Relaxed structures: Bi(0001) on ZrN(001) (rock salt structure)

The metal film is strained to fit the substrate, and the learned potential PET-MAD placed it. DFT then relaxed the substrate's upper half and the film's two nearest planes, with the rest of the film rigid.

The strained film alone (42 Bi atoms), relaxed in r2SCAN+rVV10:
42
Lattice="3.2365 3.2365 0 -19.4192 19.4192 0 0 0 30.777" pbc="T T F"
Bi -1.286 3.948 15.379
Bi -2.757 8.163 15.362
Bi -7.333 9.073 15.383
Bi -8.756 13.216 15.383
Bi -13.337 14.112 15.362
Bi -14.801 18.333 15.368
Bi -16.125 22.478 15.41
Bi -0.685 6.51 16.922
Bi -12.727 16.667 16.913
Bi 0.724 2.321 17.016
Bi -5.318 7.422 16.988
Bi -6.702 11.588 16.966
Bi -11.329 12.477 16.992
Bi -17.363 17.577 17.009
Bi 1.485 4.921 19.405
Bi -3.139 5.845 19.405
Bi -4.526 10.007 19.405
Bi -9.149 10.931 19.405
Bi -10.536 15.093 19.405
Bi -15.16 16.017 19.405
Bi -16.547 20.179 19.405
Bi -1.135 4.15 21.018
Bi -2.522 8.311 21.018
Bi -7.146 9.236 21.018
Bi -8.533 13.397 21.018
Bi -13.156 14.322 21.018
Bi -14.544 18.483 21.018
Bi -19.167 19.408 21.018
Bi 0.869 2.455 23.416
Bi -0.519 6.616 23.416
Bi -5.142 7.541 23.416
Bi -6.529 11.702 23.416
Bi -11.153 12.627 23.416
Bi -12.54 16.788 23.416
Bi -17.164 17.713 23.416
Bi 1.485 4.921 25.029
Bi -3.139 5.845 25.029
Bi -4.526 10.007 25.029
Bi -9.149 10.931 25.029
Bi -10.536 15.093 25.029
Bi -15.16 16.017 25.029
Bi -16.547 20.179 25.029

The substrate's slab alone (48 N and 48 Zr atoms), relaxed in r2SCAN+rVV10:
96
Lattice="3.2365 3.2365 0 -19.4192 19.4192 0 0 0 30.777" pbc="T T F"
N 0 -0.001 5.5
N -3.236 3.236 5.5
N 0 3.236 5.5
N -6.473 6.473 5.5
N -3.236 6.473 5.5
N -9.709 9.709 5.5
N -6.473 9.709 5.5
N -12.946 12.946 5.5
N -9.709 12.946 5.5
N -16.182 16.182 5.5
N -12.946 16.182 5.5
N -16.182 19.419 5.5
Zr -1.618 1.618 5.649
Zr 1.618 1.618 5.649
Zr -4.855 4.855 5.649
Zr -1.618 4.854 5.649
Zr -8.092 8.091 5.649
Zr -4.855 8.091 5.649
Zr -11.328 11.328 5.649
Zr -8.092 11.328 5.649
Zr -14.565 14.564 5.649
Zr -11.328 14.564 5.649
Zr -17.801 17.801 5.649
Zr -14.565 17.801 5.649
Zr 0 0 7.828
N -1.618 1.618 7.828
N 1.618 1.618 7.828
Zr -3.237 3.237 7.828
Zr 0 3.236 7.828
N -4.855 4.855 7.828
N -1.618 4.855 7.828
Zr -6.473 6.473 7.828
Zr -3.236 6.473 7.828
N -8.091 8.091 7.828
N -4.855 8.091 7.828
Zr -9.71 9.71 7.828
Zr -6.473 9.71 7.828
N -11.328 11.328 7.828
N -8.091 11.328 7.828
Zr -12.946 12.946 7.828
Zr -9.71 12.946 7.828
N -14.564 14.564 7.828
N -11.328 14.564 7.828
Zr -16.183 16.183 7.828
Zr -12.946 16.183 7.828
N -17.801 17.801 7.828
N -14.564 17.801 7.828
Zr -16.183 19.419 7.828
Zr 1.618 1.618 10.108
N 0 3.236 10.143
N 3.236 3.236 10.143
Zr -1.619 4.854 10.108
Zr 1.618 4.854 10.108
N -3.237 6.473 10.143
N 0 6.473 10.143
Zr -4.855 8.091 10.108
Zr -1.619 8.091 10.108
N -6.474 9.709 10.143
N -3.237 9.709 10.143
Zr -8.092 11.327 10.108
Zr -4.855 11.327 10.108
N -9.71 12.946 10.143
N -6.473 12.946 10.143
Zr -11.328 14.564 10.108
Zr -8.092 14.564 10.108
N -12.947 16.182 10.143
N -9.71 16.182 10.143
Zr -14.565 17.8 10.108
Zr -11.328 17.8 10.108
N -16.183 19.419 10.143
N -12.947 19.419 10.143
Zr -14.565 21.037 10.108
Zr 0 3.236 12.305
Zr 3.236 3.236 12.305
Zr -3.237 6.472 12.305
Zr 0 6.472 12.305
Zr -6.474 9.709 12.305
Zr -3.237 9.709 12.305
Zr -9.71 12.945 12.305
Zr -6.474 12.945 12.305
Zr -12.947 16.182 12.305
Zr -9.71 16.182 12.305
Zr -16.183 19.418 12.305
Zr -12.947 19.418 12.305
N 1.618 1.617 12.454
N -1.619 4.854 12.454
N 1.618 4.854 12.454
N -4.856 8.091 12.454
N -1.619 8.09 12.454
N -8.092 11.327 12.454
N -4.855 11.327 12.454
N -11.329 14.563 12.454
N -8.092 14.564 12.454
N -14.565 17.8 12.454
N -11.329 17.8 12.454
N -14.565 21.037 12.454

The strained film alone (42 Bi atoms), relaxed in r2SCAN+rVV10:
42
Lattice="3.2365 3.2365 0 -19.4192 19.4192 0 0 0 30.777" pbc="T T F"
Bi -1.242 3.729 14.625
Bi -2.629 7.89 14.625
Bi -7.252 8.815 14.625
Bi -8.64 12.976 14.625
Bi -13.263 13.901 14.625
Bi -14.65 18.062 14.625
Bi -16.037 22.224 14.625
Bi 0.791 2.077 16.225
Bi -0.596 6.239 16.225
Bi -5.22 7.163 16.225
Bi -6.607 11.325 16.225
Bi -11.23 12.249 16.225
Bi -12.617 16.411 16.225
Bi -17.241 17.335 16.225
Bi 1.609 4.678 18.709
Bi -3.015 5.603 18.709
Bi -4.402 9.764 18.709
Bi -9.026 10.689 18.709
Bi -10.413 14.85 18.709
Bi -15.036 15.775 18.709
Bi -16.423 19.936 18.709
Bi -1.011 3.908 20.322
Bi -2.398 8.069 20.322
Bi -7.022 8.994 20.322
Bi -8.409 13.155 20.322
Bi -13.033 14.08 20.322
Bi -14.42 18.241 20.322
Bi -19.043 19.165 20.322
Bi 0.992 2.212 22.72
Bi -0.395 6.374 22.72
Bi -5.018 7.298 22.72
Bi -6.405 11.46 22.72
Bi -11.029 12.384 22.72
Bi -12.416 16.545 22.72
Bi -17.04 17.47 22.72
Bi 1.609 4.678 24.333
Bi -3.015 5.603 24.333
Bi -4.402 9.764 24.333
Bi -9.026 10.689 24.333
Bi -10.413 14.85 24.333
Bi -15.036 15.775 24.333
Bi -16.423 19.936 24.333
